Relaxed surfaces of GaAs2Th2La (Imm2)

Miller indices refer to the conventional cell with roughly a = 4.3 Å, b = 6.1 Å, c = 13.1 Å. A slab's termination, or an adsorbate's site, needn't be the most stable one. Unless it was free, the lattice is the bulk crystal's, which may come from another functional.

A (103) slab (6 As, 3 Ga, 3 La and 6 Th atoms), relaxed in RPBE with the first 6 atoms held:
18
Lattice="6.1436 0 0 -3.0718 9.2095 0 0 0 21.8736" pbc="T T F"
Th 3.072 0.196 10.888
Th 0 3.318 10.939
Ga 3.072 3.277 10.899
As 0 6.374 10.926
As 0 0.29 10.98
La 3.072 6.436 10.985
As 3.072 0.146 7.799
As 0 3.317 7.795
Ga 3.072 6.261 7.797
La 0 0.274 7.966
Th 3.072 3.182 7.986
Th 0 6.326 8.017
Th 0 6.338 13.829
Th 0 0.266 13.867
Ga 3.072 0.191 13.998
As 0 3.321 14.044
La 3.072 3.398 13.996
As 3.072 6.472 14.147

A (103) slab with N added as an adsorbate (6 As, 3 Ga, 3 La, 1 N and 6 Th atoms), relaxed in RPBE with the first 12 atoms held:
19
Lattice="6.1436 0 0 -3.0718 9.2095 0 0 0 21.8736" pbc="T T F"
As 3.072 6.472 6.477
Ga 3.072 0.191 6.625
As 0 3.321 6.58
La 3.072 3.398 6.628
Th 0 0.266 6.757
Th 0 6.338 6.794
As 0 0.29 9.644
La 3.072 6.436 9.638
Th 3.072 0.196 9.735
Th 0 3.318 9.685
Ga 3.072 3.277 9.724
As 0 6.374 9.698
La 0.036 0.259 12.636
As -0.181 3.191 12.683
Th 0.455 6.197 12.693
As 3.12 0.06 12.802
Th 2.938 3.196 12.774
Ga 3.583 6.368 12.945
N 2.204 5.14 13.552

A (103) slab (6 As, 3 Ga, 3 La and 6 Th atoms), relaxed in RPBE with the first 12 atoms held:
18
Lattice="6.1436 0 0 -3.0718 9.2095 0 0 0 21.8736" pbc="T T F"
As 3.072 6.472 6.477
Ga 3.072 0.191 6.625
As 0 3.321 6.58
La 3.072 3.398 6.628
Th 0 0.266 6.757
Th 0 6.338 6.794
As 0 0.29 9.644
La 3.072 6.436 9.638
Th 3.072 0.196 9.735
Th 0 3.318 9.685
Ga 3.072 3.277 9.724
As 0 6.374 9.698
Th 3.082 3.204 12.631
Th 0.018 6.326 12.606
La 0.013 0.275 12.661
As 3.086 0.165 12.814
As 0.01 3.32 12.822
Ga 3.094 6.283 12.835
